Relaxed point defects in La2Se3O9 (Pnma)

Each is one defect in a periodic cell, named by the atoms that it adds and removes. Nearby atoms may have rearranged, and its site needn't be the most stable one. Unless it was free, the lattice is the bulk crystal's, which may come from another functional.

La in place of one O atom (La17O71Se24, charge +3), loosely relaxed in r2SCAN:
112
Lattice="-8.4763 0 7.1 -8.4763 0 -7.1 0 -14.3273 0" pbc="T T T"
O -8.206 -9.467 -6.203
O -9.239 -0.611 -5.957
O -9.197 -6.618 -5.949
O -8.41 -12.018 -5.694
La -7.026 -13.915 -5.557
La -11.163 -13.44 -4.833
Se -9.053 -5.297 -4.807
Se -9.174 -1.943 -4.804
O -7.498 -5.728 -4.289
O -7.637 -1.527 -4.194
O -11.584 -10.985 -3.953
O -10.306 -1.382 -3.683
O -10.159 -5.851 -3.647
O -6.928 -8.333 -3.425
O -6.693 -13.25 -3.239
O -9.35 -13.225 -3.1
O -9.59 -8.556 -3.109
O -5.57 -3.663 -3.043
Se -3.871 -3.644 -2.914
Se -12.273 -3.517 -2.802
O -3.526 -13.715 -2.534
O -3.648 -7.786 -2.522
O -11.988 -13.653 -2.406
Se -8.121 -8.98 -2.386
O -12.193 -7.528 -2.393
Se -7.983 -12.618 -2.31
La -5.977 -6.228 -2.301
La -5.952 -1.14 -2.202
O -3.726 -4.994 -1.887
O -3.759 -2.301 -1.855
O -12.226 -4.867 -1.771
O -12.238 -2.17 -1.737
O -8.015 -4.976 -1.633
O -8.007 -2.271 -1.572
Se -11.472 -12.251 -1.521
Se -12.25 -8.944 -1.412
Se -3.835 -8.963 -1.274
La -1.785 -1.017 -1.254
Se -3.869 -12.614 -1.25
La -10.209 -6.212 -1.176
La -1.702 -6.202 -1.228
La -10.158 -0.976 -1.168
O -12.992 -11.651 -1.083
O -8.055 -7.777 -1.148
O -7.954 -13.772 -1.036
O -15.682 -13.187 -1.001
O -13.861 -8.774 -0.808
O -5.199 -13.479 -0.666
O -5.343 -8.405 -0.749
Se -8.141 -3.649 -0.564
O -9.841 -3.634 -0.45
O -1.314 -3.495 -0.449
O -2.566 -13.016 -0.2
O -2.676 -8.359 -0.159
O -10.934 -13.074 -0.118
La -14.846 -10.895 -0.072
O -11.24 -8.44 -0.137
O -5.886 -5.857 0.126
O -14.16 -5.845 0.103
O -14.147 -1.052 0.124
O -5.945 -1.533 0.292
O -7.233 -10.808 0.51
Se -0.839 -10.806 0.477
O -3.212 -5.813 0.741
O -3.268 -1.225 0.68
Se -8.911 -10.823 0.768
O -11.545 -5.865 0.848
O -11.573 -1.188 0.841
O -9.074 -6.688 1.126
La -6.814 -13.497 1.211
La -6.847 -8.108 1.178
Se -13.075 -1.833 1.224
O -9.05 -0.588 1.151
La -15.35 -7.646 1.291
Se -13.059 -5.299 1.304
Se -4.744 -5.313 1.263
Se -4.671 -1.861 1.37
O -4.798 -12.093 1.614
O -13.671 -12.164 1.727
O -9.023 -9.406 1.717
O -13.605 -9.571 1.771
O -8.966 -12.11 1.911
O -4.716 -9.381 1.854
Se -8.971 -5.356 2.242
La -10.953 -13.509 2.335
La -11.009 -8.09 2.343
La -2.729 -7.947 2.283
Se -8.854 -1.874 2.306
O -4.91 -6.596 2.427
O -13.348 -6.549 2.478
O -4.852 -0.525 2.484
O -13.397 -0.82 2.579
O -11.632 -10.918 2.816
Se -4.763 -10.832 2.774
O -7.408 -5.672 2.766
Se -13.32 -10.881 2.85
O -7.405 -1.29 2.931
O -10.031 -5.984 3.434
O -10.107 -1.443 3.388
O -6.693 -13.035 3.618
O -6.937 -8.322 3.628
O -5.484 -3.5 4.027
O -9.239 -13.477 4.409
O -9.566 -8.553 4.377
Se -7.92 -12.474 4.66
La -5.964 -6.05 4.693
La -5.885 -0.894 4.76
Se -7.984 -8.805 4.88
O -7.956 -4.749 5.42
O -7.937 -2.017 5.616
O -7.819 -7.397 5.883
Se -8.089 -3.47 6.525

La in place of one O atom (La17O71Se24, charge +5), loosely relaxed in r2SCAN:
112
Lattice="-8.4763 0 7.1 -8.4763 0 -7.1 0 -14.3273 0" pbc="T T T"
O -9.187 -6.475 -5.984
O -9.193 -0.709 -5.981
O -8.69 -12.024 -5.886
O -8.654 -9.495 -5.911
La -7.007 -13.865 -5.607
La -6.985 -7.64 -5.62
La -11.133 -13.805 -4.858
La -11.138 -7.687 -4.861
Se -8.999 -5.176 -4.809
Se -9.011 -2.006 -4.802
O -10.805 -10.734 -4.71
O -7.547 -5.777 -4.172
O -7.553 -1.415 -4.17
O -10.217 -5.615 -3.716
O -10.223 -1.55 -3.709
O -6.791 -13.114 -3.278
O -6.798 -8.399 -3.289
O -9.446 -13.248 -3.106
O -9.456 -8.251 -3.112
O -5.616 -3.59 -3.067
Se -3.922 -3.589 -2.961
Se -12.35 -3.577 -2.817
O -3.598 -13.729 -2.5
O -3.6 -7.776 -2.508
O -12.029 -13.897 -2.442
O -12.039 -7.584 -2.444
Se -8.095 -12.599 -2.3
Se -8.106 -8.9 -2.308
La -5.959 -6.164 -2.212
La -5.959 -1.015 -2.206
O -3.774 -4.929 -1.904
O -3.778 -2.252 -1.899
O -12.26 -4.924 -1.767
O -12.26 -2.238 -1.758
Se -11.748 -12.429 -1.578
Se -11.79 -9.046 -1.563
O -8.002 -4.924 -1.61
O -8.001 -2.244 -1.604
La -1.763 -6.111 -1.29
La -1.772 -1.061 -1.285
Se -3.851 -12.605 -1.218
Se -3.848 -8.894 -1.221
La -10.154 -6.14 -1.196
La -10.152 -1.026 -1.189
O -7.964 -13.779 -1.057
O -7.967 -7.719 -1.067
O -13.334 -12.231 -1.004
O -13.382 -9.199 -0.985
O -5.241 -13.343 -0.601
O -5.239 -8.156 -0.606
Se -8.103 -3.585 -0.551
O -9.808 -3.585 -0.388
O -1.302 -3.584 -0.444
O -2.581 -13.091 -0.159
O -10.882 -12.997 -0.243
O -10.905 -8.484 -0.236
O -2.578 -8.401 -0.163
La -14.751 -10.748 -0.144
O -14.264 -5.953 0.164
O -6.006 -5.713 0.243
O -14.267 -1.205 0.166
O -6.01 -1.456 0.253
O -7.244 -10.745 0.564
O -11.653 -6.067 0.745
O -3.304 -5.828 0.664
O -3.309 -1.338 0.669
O -11.659 -1.073 0.746
Se -1.242 -10.75 0.832
Se -8.929 -10.747 0.811
O -9.096 -6.62 1.13
O -9.095 -0.545 1.134
La -6.876 -13.428 1.257
La -6.876 -8.063 1.251
Se -13.083 -5.355 1.264
Se -4.774 -5.266 1.311
Se -4.776 -1.898 1.321
Se -13.082 -1.802 1.263
O -13.795 -12.027 1.721
O -13.751 -9.472 1.726
O -4.579 -12.092 1.795
O -4.587 -9.395 1.794
O -9.016 -12.093 1.877
O -9.021 -9.395 1.87
La -11.003 -13.48 2.318
La -11.002 -8.002 2.312
Se -8.883 -5.337 2.285
Se -8.878 -1.822 2.294
O -4.897 -6.581 2.459
O -13.38 -6.5 2.53
O -13.389 -0.671 2.537
O -4.896 -0.58 2.466
Se -4.186 -10.742 2.682
O -11.742 -10.785 2.772
Se -13.42 -10.757 2.852
O -7.465 -5.987 2.929
O -7.467 -1.159 2.94
O -10.174 -5.727 3.339
O -10.176 -1.439 3.342
O -6.748 -12.943 3.69
O -6.753 -8.529 3.685
O -5.571 -3.575 4.067
O -9.359 -13.437 4.337
O -9.37 -8.064 4.324
Se -7.996 -12.56 4.777
Se -7.996 -8.916 4.778
La -5.917 -6.193 4.777
La -5.915 -0.959 4.783
O -7.973 -4.953 5.464
O -7.974 -2.201 5.471
O -7.425 -13.489 6.124
O -7.453 -7.954 6.112
Se -8.077 -3.58 6.48

La in place of one O atom (La17O71Se24, charge -1), loosely relaxed in r2SCAN:
112
Lattice="-8.4763 0 7.1 -8.4763 0 -7.1 0 -14.3273 0" pbc="T T T"
O -8.999 -6.075 -6.219
O -9.003 -1.081 -6.215
La -7.127 -13.583 -5.755
La -7.125 -7.903 -5.755
O -9.004 -12.83 -5.237
O -9.004 -8.653 -5.244
La -10.972 -13.383 -4.884
La -10.973 -8.11 -4.886
Se -8.879 -5.202 -4.753
Se -8.879 -1.961 -4.753
O -7.476 -5.964 -4.175
O -7.477 -1.198 -4.173
O -11.459 -10.745 -4.044
O -10.137 -5.852 -3.804
O -10.137 -1.316 -3.801
O -6.875 -13.009 -3.244
O -6.875 -8.483 -3.248
O -5.62 -3.583 -3.071
Se -12.354 -3.582 -2.927
Se -3.924 -3.583 -2.939
O -3.714 -13.722 -2.557
O -9.617 -13.106 -2.638
O -9.618 -8.391 -2.642
O -3.713 -7.77 -2.56
O -12.003 -14.026 -2.495
O -12.004 -7.467 -2.497
La -5.928 -6.263 -2.268
La -5.926 -0.902 -2.265
Se -8.096 -12.543 -2.145
Se -8.096 -8.949 -2.15
O -12.225 -4.91 -1.868
O -3.778 -4.934 -1.896
O -12.228 -2.255 -1.866
O -3.78 -2.233 -1.894
O -7.98 -4.917 -1.704
O -7.981 -2.247 -1.703
Se -11.995 -12.663 -1.489
Se -12 -8.83 -1.491
Se -3.86 -12.561 -1.275
Se -3.859 -8.932 -1.278
La -1.692 -6.167 -1.293
La -10.125 -6.147 -1.265
La -10.129 -1.018 -1.26
La -1.694 -0.997 -1.291
O -7.862 -13.814 -0.986
O -7.862 -7.679 -0.989
O -13.578 -12.974 -0.842
O -13.58 -8.514 -0.839
O -5.238 -13.287 -0.603
O -5.238 -8.208 -0.606
Se -8.047 -3.583 -0.642
O -1.375 -3.581 -0.642
O -9.747 -3.583 -0.425
O -2.535 -13.009 -0.325
O -2.535 -8.483 -0.33
O -10.99 -13.049 -0.183
O -10.991 -8.445 -0.187
La -13.794 -10.744 -0.066
O -14.348 -5.84 0.143
O -14.351 -1.318 0.144
Se -16.375 -10.741 0.232
O -5.967 -5.71 0.21
O -5.968 -1.456 0.213
O -7.23 -10.745 0.553
O -3.29 -6.064 0.598
O -11.698 -5.986 0.64
O -11.699 -1.182 0.643
O -3.291 -1.104 0.601
Se -8.922 -10.746 0.738
O -9.134 -6.551 1.08
O -9.134 -0.615 1.082
Se -13.146 -5.346 1.24
Se -13.15 -1.816 1.241
La -6.818 -13.445 1.301
La -6.819 -8.046 1.298
Se -4.667 -5.355 1.266
Se -4.668 -1.812 1.269
O -9.044 -12.111 1.764
O -4.797 -12.097 1.832
O -9.046 -9.381 1.763
O -4.799 -9.395 1.832
O -13.3 -12.062 1.948
O -13.294 -9.433 1.951
La -11.07 -13.565 2.297
La -11.068 -7.929 2.293
Se -8.883 -5.31 2.26
Se -8.882 -1.855 2.263
O -4.941 -6.562 2.467
O -13.326 -6.522 2.488
O -13.327 -0.642 2.492
O -4.94 -0.604 2.469
Se -4.672 -10.746 2.864
O -7.515 -6.04 2.922
O -7.514 -1.124 2.924
Se -13.118 -10.75 3.083
O -11.445 -10.754 3.189
O -10.203 -5.626 3.296
O -10.202 -1.54 3.3
O -6.825 -12.953 3.746
O -6.826 -8.537 3.743
O -5.571 -3.584 3.984
O -9.513 -13.441 4.116
O -9.513 -8.051 4.114
Se -8.17 -12.605 4.766
Se -8.169 -8.884 4.765
La -5.954 -6.234 4.791
La -5.955 -0.929 4.792
O -7.965 -4.911 5.352
O -7.965 -2.253 5.354
O -7.844 -13.834 5.945
O -7.844 -7.656 5.944
Se -8.142 -3.583 6.405

La in place of one O atom (La17O71Se24, charge +2, atomic moments summing to 0.7 μB), relaxed in r2SCAN:
112
Lattice="-8.4763 0 7.1 -8.4763 0 -7.1 0 -14.3273 0" pbc="T T T"
Se -8.864 -10.788 -6.441
O -9.14 -0.415 -5.995
O -8.984 -6.788 -5.782
O -8.943 -12.128 -5.388
O -8.981 -9.46 -5.375
Se -9.487 -2.011 -5.433
O -7.886 -2.553 -5.21
La -11.058 -13.359 -4.851
La -11.043 -8.23 -4.743
Se -9.142 -5.475 -4.715
O -11.423 -10.767 -4.005
O -9.977 -1.716 -3.801
O -10.395 -5.983 -3.684
O -7.782 -5.67 -3.663
O -6.928 -13.193 -3.418
O -6.869 -8.456 -3.34
O -5.572 -3.363 -3.023
La -7.956 -3.241 -2.962
O -9.553 -13.237 -2.942
Se -3.85 -3.502 -2.883
O -9.526 -8.441 -2.761
Se -12.259 -3.582 -2.756
O -12.093 -13.811 -2.465
O -3.52 -13.621 -2.51
Se -8.145 -12.381 -2.516
O -12.141 -7.868 -2.44
O -3.604 -7.707 -2.428
Se -8.025 -8.898 -2.16
La -5.777 -6.417 -2.21
La -5.709 -0.63 -2.136
O -3.779 -4.88 -1.889
O -12.312 -4.983 -1.754
O -3.616 -2.195 -1.822
O -7.864 -1.423 -1.81
O -11.996 -2.287 -1.679
Se -12.3 -12.476 -1.37
Se -3.732 -12.366 -1.311
Se -3.795 -8.979 -1.252
La -10.059 -0.679 -1.261
Se -12.391 -9.078 -1.229
La -10.338 -6.428 -1.175
La -1.605 -6.266 -1.244
O -7.833 -7.547 -1.066
O -7.96 -13.08 -0.975
O -9.265 -4.157 -1.015
O -13.756 -13.008 -0.717
O -5.172 -13.01 -0.681
O -5.266 -8.369 -0.658
O -13.81 -8.379 -0.647
O -1.062 -4.012 -0.329
O -11.061 -12.822 -0.241
O -2.487 -12.789 -0.239
O -2.581 -8.545 -0.155
Se -7.657 -4.301 -0.235
O -11.153 -8.626 -0.144
O -14.308 -1.269 0.088
O -14.525 -5.896 0.226
O -5.743 -5.845 0.242
O -5.893 -1.217 0.257
O -15.64 -10.764 0.473
Se -8.812 -10.704 0.618
O -7.106 -10.64 0.599
O -3.243 -0.926 0.56
O -11.847 -6.081 0.742
O -3.107 -6.022 0.722
O -11.713 -0.96 0.769
O -9.25 -6.619 1.115
O -9.063 -0.421 1.051
La -15.239 -13.404 1.16
La -6.807 -13.293 1.227
Se -13.134 -1.757 1.226
Se -4.597 -1.718 1.235
La -15.291 -8.207 1.252
La -6.802 -8.11 1.32
Se -13.29 -5.396 1.291
Se -4.529 -5.406 1.381
O -9.024 -9.324 1.61
O -8.966 -12.007 1.713
O -13.227 -12.129 1.891
O -4.731 -12.1 1.854
O -13.248 -9.418 1.917
O -4.751 -9.407 1.89
La -10.977 -13.303 2.234
Se -8.882 -1.725 2.194
La -11.043 -8.131 2.334
Se -8.934 -5.431 2.34
O -4.814 -6.661 2.523
O -13.57 -6.572 2.534
O -13.619 -0.676 2.494
O -4.761 -0.609 2.533
O -7.471 -6.153 2.823
Se -13.125 -10.783 2.937
Se -4.651 -10.767 2.918
O -7.451 -1.157 2.868
O -11.432 -10.756 3.121
O -10.126 -1.292 3.287
O -10.154 -5.949 3.434
O -6.75 -12.964 3.698
O -6.844 -8.634 3.793
O -5.464 -3.396 4.113
O -9.421 -13.103 4.173
O -9.539 -8.482 4.248
Se -7.963 -12.501 4.792
La -5.942 -6.351 4.806
La -5.88 -0.952 4.764
Se -8.09 -9.038 4.892
O -7.903 -4.954 5.126
O -8.123 -2.25 5.434
La -10.07 -0.72 5.7
O -7.8 -13.778 5.96
O -7.905 -7.734 6.036
Se -7.918 -3.709 6.316

La in place of one O atom (La17O71Se24, charge +4, atomic moments summing to 0.7 μB), loosely relaxed in r2SCAN:
112
Lattice="-8.4763 0 7.1 -8.4763 0 -7.1 0 -14.3273 0" pbc="T T T"
O -8.047 -9.759 -6.295
O -9.192 -6.652 -5.989
O -9.234 -0.668 -5.944
La -7.157 -13.757 -5.467
O -9.026 -12.043 -5.387
Se -9.018 -5.311 -4.867
La -11.174 -13.546 -4.803
Se -9.074 -1.984 -4.778
O -7.491 -5.804 -4.315
O -7.568 -1.447 -4.175
O -11.482 -11.044 -4.023
O -10.15 -5.782 -3.701
O -10.273 -1.528 -3.684
O -6.861 -8.437 -3.512
O -9.523 -8.554 -3.312
O -6.666 -13.123 -3.159
O -5.573 -3.66 -3.099
O -9.273 -13.481 -3.031
Se -3.882 -3.648 -2.941
Se -12.31 -3.509 -2.813
O -3.668 -7.794 -2.564
O -3.549 -13.804 -2.459
Se -8.115 -8.999 -2.487
O -12.076 -7.42 -2.474
O -11.945 -13.649 -2.373
La -5.961 -6.262 -2.343
Se -8.017 -12.679 -2.207
La -5.918 -1.083 -2.175
O -3.749 -5.013 -1.921
O -12.233 -4.85 -1.777
O -3.778 -2.33 -1.849
O -7.971 -4.967 -1.682
O -12.264 -2.166 -1.738
O -7.954 -2.281 -1.599
Se -11.23 -12.318 -1.534
Se -12.107 -8.861 -1.538
Se -3.814 -8.987 -1.323
O -8.041 -7.773 -1.272
La -1.719 -6.2 -1.27
Se -3.886 -12.642 -1.22
La -10.155 -6.139 -1.217
La -10.131 -1.074 -1.151
La -1.805 -1.063 -1.218
O -7.873 -13.84 -0.954
O -12.638 -11.544 -1.004
O -13.726 -8.66 -0.938
O -15.936 -12.797 -0.81
O -5.33 -8.485 -0.772
O -5.205 -13.489 -0.583
Se -8.062 -3.653 -0.594
O -9.769 -3.637 -0.437
O -1.321 -3.529 -0.433
La -14.553 -10.802 -0.3
O -11.095 -8.415 -0.256
O -2.585 -12.986 -0.159
O -2.672 -8.362 -0.195
O -10.753 -13.15 -0.125
O -5.92 -5.925 0.082
O -14.185 -5.816 0.089
O -14.224 -0.806 0.138
O -5.979 -1.547 0.335
O -7.279 -10.801 0.537
O -3.256 -5.811 0.706
O -3.308 -1.224 0.69
Se -8.954 -10.86 0.831
Se -1.032 -10.675 0.85
O -11.551 -5.881 0.782
O -11.658 -1.192 0.834
La -6.863 -8.194 1.115
O -9.042 -6.702 1.107
Se -13.043 -5.262 1.249
Se -4.804 -5.322 1.208
Se -13.211 -1.691 1.228
O -9.086 -0.677 1.171
La -6.825 -13.514 1.304
La -15.319 -7.645 1.263
Se -4.694 -1.892 1.387
O -4.848 -12.127 1.729
O -13.976 -11.972 1.691
O -13.411 -9.455 1.689
O -9.073 -9.43 1.758
O -4.693 -9.413 1.9
O -8.957 -12.141 1.992
La -2.783 -7.834 2.24
Se -8.961 -5.339 2.198
La -11.02 -8.025 2.274
La -10.958 -13.589 2.379
O -4.957 -6.582 2.398
O -13.34 -6.498 2.435
Se -8.843 -1.913 2.36
O -4.872 -0.577 2.534
O -13.424 -0.632 2.571
O -11.73 -11.134 2.776
Se -13.371 -10.776 2.807
Se -4.682 -10.847 2.847
O -7.416 -5.609 2.774
O -7.437 -1.21 2.974
O -10.046 -5.944 3.388
O -10.128 -1.511 3.414
O -6.972 -8.289 3.577
O -6.705 -12.991 3.839
O -5.53 -3.495 4.048
O -9.595 -8.505 4.357
O -9.251 -13.567 4.463
Se -8.065 -12.406 4.682
La -5.973 -6.062 4.677
Se -8.011 -8.816 4.814
La -5.905 -0.936 4.782
O -7.977 -4.809 5.443
O -7.939 -2.072 5.608
O -7.797 -7.488 5.91
Se -8.097 -3.513 6.533

La in place of one O atom (La17O71Se24, charge -2, atomic moments summing to 0.6 μB), loosely relaxed in r2SCAN:
112
Lattice="-8.4763 0 7.1 -8.4763 0 -7.1 0 -14.3273 0" pbc="T T T"
O -8.941 -5.976 -6.247
O -8.945 -1.178 -6.247
La -7.154 -13.574 -5.756
La -7.141 -7.916 -5.764
O -9.063 -12.952 -5.265
O -9.055 -8.527 -5.275
La -11.049 -13.392 -4.808
La -11.044 -8.104 -4.828
Se -8.867 -5.186 -4.735
Se -8.87 -1.976 -4.739
O -7.467 -5.972 -4.174
O -7.468 -1.196 -4.174
O -11.482 -10.734 -4.122
O -10.134 -5.873 -3.822
O -10.139 -1.3 -3.823
O -6.878 -8.491 -3.256
O -6.876 -13.005 -3.25
O -5.61 -3.586 -3.072
Se -12.332 -3.59 -2.894
Se -3.911 -3.582 -2.944
O -9.603 -13.074 -2.643
O -9.607 -8.438 -2.647
O -3.698 -13.75 -2.541
O -3.695 -7.741 -2.544
O -12.017 -14.071 -2.422
O -12.013 -7.443 -2.439
La -5.931 -6.249 -2.267
La -5.935 -0.916 -2.266
Se -8.085 -12.537 -2.14
Se -8.083 -8.963 -2.144
O -3.766 -4.93 -1.899
O -3.768 -2.235 -1.899
O -12.246 -4.913 -1.823
O -12.259 -2.272 -1.82
O -8.007 -4.923 -1.722
O -8.012 -2.243 -1.722
Se -11.973 -12.495 -1.541
Se -11.966 -8.971 -1.543
Se -3.859 -12.587 -1.265
Se -3.857 -8.908 -1.272
La -10.169 -6.212 -1.266
La -1.664 -6.157 -1.285
La -1.667 -1 -1.283
La -10.185 -0.948 -1.265
O -7.862 -13.821 -0.992
O -13.611 -12.827 -0.978
O -13.593 -8.67 -0.956
O -7.865 -7.674 -1
Se -8.096 -3.582 -0.666
O -1.341 -3.579 -0.708
O -5.261 -13.293 -0.618
O -5.258 -8.201 -0.624
O -9.792 -3.589 -0.459
O -2.564 -13.044 -0.287
O -2.559 -8.455 -0.296
O -11.044 -12.997 -0.186
O -11.039 -8.498 -0.184
La -13.841 -10.755 0.092
O -14.309 -5.928 0.139
O -14.311 -1.226 0.143
Se -16.481 -10.745 0.214
O -5.954 -5.695 0.197
O -5.957 -1.475 0.198
O -7.241 -10.739 0.534
O -3.269 -6.017 0.604
O -3.271 -1.156 0.607
Se -8.933 -10.743 0.729
O -11.675 -5.986 0.68
O -11.679 -1.189 0.687
O -9.132 -6.561 1.084
O -9.134 -0.603 1.089
Se -13.143 -5.356 1.237
Se -13.152 -1.808 1.242
La -6.841 -13.452 1.29
La -6.839 -8.041 1.288
Se -4.665 -5.34 1.265
Se -4.668 -1.826 1.269
O -9.048 -12.105 1.759
O -4.835 -12.091 1.798
O -9.049 -9.382 1.761
O -4.841 -9.397 1.793
O -13.288 -12.072 2.069
O -13.279 -9.426 2.07
La -11.065 -13.541 2.293
La -11.063 -7.949 2.297
Se -8.872 -5.315 2.26
Se -8.87 -1.845 2.267
O -4.934 -6.582 2.435
O -4.935 -0.58 2.434
O -13.315 -6.504 2.51
O -13.316 -0.66 2.516
Se -4.703 -10.742 2.831
O -7.495 -6.043 2.907
O -7.492 -1.116 2.911
O -11.386 -10.759 3.23
Se -13.062 -10.749 3.184
O -10.178 -5.635 3.31
O -10.176 -1.528 3.317
O -6.858 -12.927 3.713
O -6.85 -8.551 3.716
O -5.531 -3.604 3.934
O -9.52 -13.407 4.14
O -9.514 -8.079 4.142
Se -8.167 -12.576 4.775
Se -8.159 -8.909 4.776
La -5.903 -6.309 4.785
La -5.889 -0.828 4.791
O -7.911 -4.913 5.335
O -7.907 -2.241 5.336
O -7.827 -13.82 5.935
O -7.821 -7.662 5.934
Se -8.102 -3.576 6.375

La in place of one Se atom (La17O72Se23, charge -1), relaxed in r2SCAN:
112
Lattice="-8.4763 0 7.1 -8.4763 0 -7.1 0 -14.3273 0" pbc="T T T"
Se -8.823 -10.758 -6.291
O -9.115 -0.578 -6.063
O -9.108 -6.589 -6.036
O -8.963 -9.372 -5.285
O -8.842 -12.052 -5.159
Se -8.896 -1.844 -4.902
La -11.072 -13.485 -4.756
La -11.062 -8.07 -4.823
Se -8.85 -5.378 -4.823
O -7.495 -6.149 -4.159
O -7.514 -1.165 -4.199
O -11.416 -10.607 -4.025
O -10.181 -5.699 -3.806
O -10.184 -1.522 -3.842
O -6.459 -13.071 -3.514
O -6.756 -8.572 -3.274
O -5.546 -3.763 -3.125
O -9.78 -13.307 -2.91
O -9.446 -8.08 -2.935
Se -12.346 -3.551 -2.915
Se -3.866 -3.609 -2.896
O -3.594 -13.833 -2.46
O -12.316 -13.72 -2.503
O -3.587 -7.75 -2.465
O -12.088 -7.724 -2.499
La -8.053 -12.085 -2.416
Se -8.106 -8.852 -2.272
La -5.871 -6.217 -2.272
La -6.015 -0.757 -2.289
O -3.826 -2.257 -1.866
O -12.205 -2.194 -1.909
O -3.701 -4.953 -1.825
O -12.214 -4.903 -1.849
O -7.934 -4.99 -1.707
O -8.034 -2.314 -1.718
La -9.993 -0.747 -1.394
Se -12.379 -12.532 -1.26
Se -3.75 -12.527 -1.327
Se -3.847 -8.966 -1.259
Se -12.305 -8.911 -1.261
La -1.666 -6.26 -1.266
La -10.162 -6.165 -1.272
La -1.714 -0.935 -1.28
O -7.797 -13.882 -1.053
O -7.841 -7.722 -1.019
O -5.226 -13.034 -0.676
Se -8.063 -3.635 -0.654
O -13.678 -8.171 -0.606
O -5.223 -8.231 -0.598
O -13.748 -13.214 -0.544
O -1.341 -3.653 -0.452
O -9.74 -3.772 -0.383
O -11.043 -12.948 -0.269
O -2.526 -12.961 -0.218
O -2.539 -8.621 -0.214
O -10.991 -8.504 -0.241
O -7.555 -10.996 -0.039
O -14.344 -1.495 0.18
O -5.924 -1.332 0.209
O -14.418 -5.745 0.27
O -5.911 -5.701 0.255
O -15.625 -10.655 0.543
O -11.651 -1.113 0.546
O -11.733 -6.064 0.637
O -3.259 -6.149 0.616
O -3.253 -1.145 0.615
Se -9.099 -10.785 0.691
La -6.878 -13.46 1.129
O -9.102 -6.585 1.088
O -9.114 -0.547 1.129
Se -13.016 -1.87 1.189
La -15.264 -8.073 1.292
La -6.789 -7.96 1.311
Se -13.117 -5.367 1.313
Se -4.59 -5.344 1.277
Se -4.669 -1.805 1.258
La -15.193 -13.513 1.363
O -8.801 -9.413 1.67
O -9.006 -12.097 1.77
O -12.996 -12.04 1.772
O -13.197 -9.352 1.828
O -4.825 -9.373 1.847
O -4.748 -12.059 1.885
La -11.043 -13.553 2.245
La -11.017 -8.066 2.284
Se -8.893 -5.356 2.29
Se -8.881 -1.845 2.251
O -13.269 -0.684 2.423
O -13.324 -6.607 2.505
O -4.858 -6.528 2.513
O -4.864 -0.604 2.483
Se -13.005 -10.722 2.847
Se -4.64 -10.713 2.914
O -7.485 -6.045 2.937
O -7.469 -1.215 2.918
O -11.323 -10.549 3.078
O -10.172 -5.778 3.339
O -10.165 -1.512 3.332
O -6.854 -12.984 3.735
O -6.742 -8.492 3.813
O -5.574 -3.596 4.042
O -9.523 -13.308 4.166
O -9.42 -8.252 4.16
Se -8.121 -12.586 4.799
Se -8.034 -8.948 4.834
La -5.939 -0.905 4.823
La -5.902 -6.192 4.858
O -7.98 -4.954 5.428
O -8.022 -2.25 5.446
O -7.878 -13.786 6.015
O -7.85 -7.755 6.073
Se -8.121 -3.601 6.48
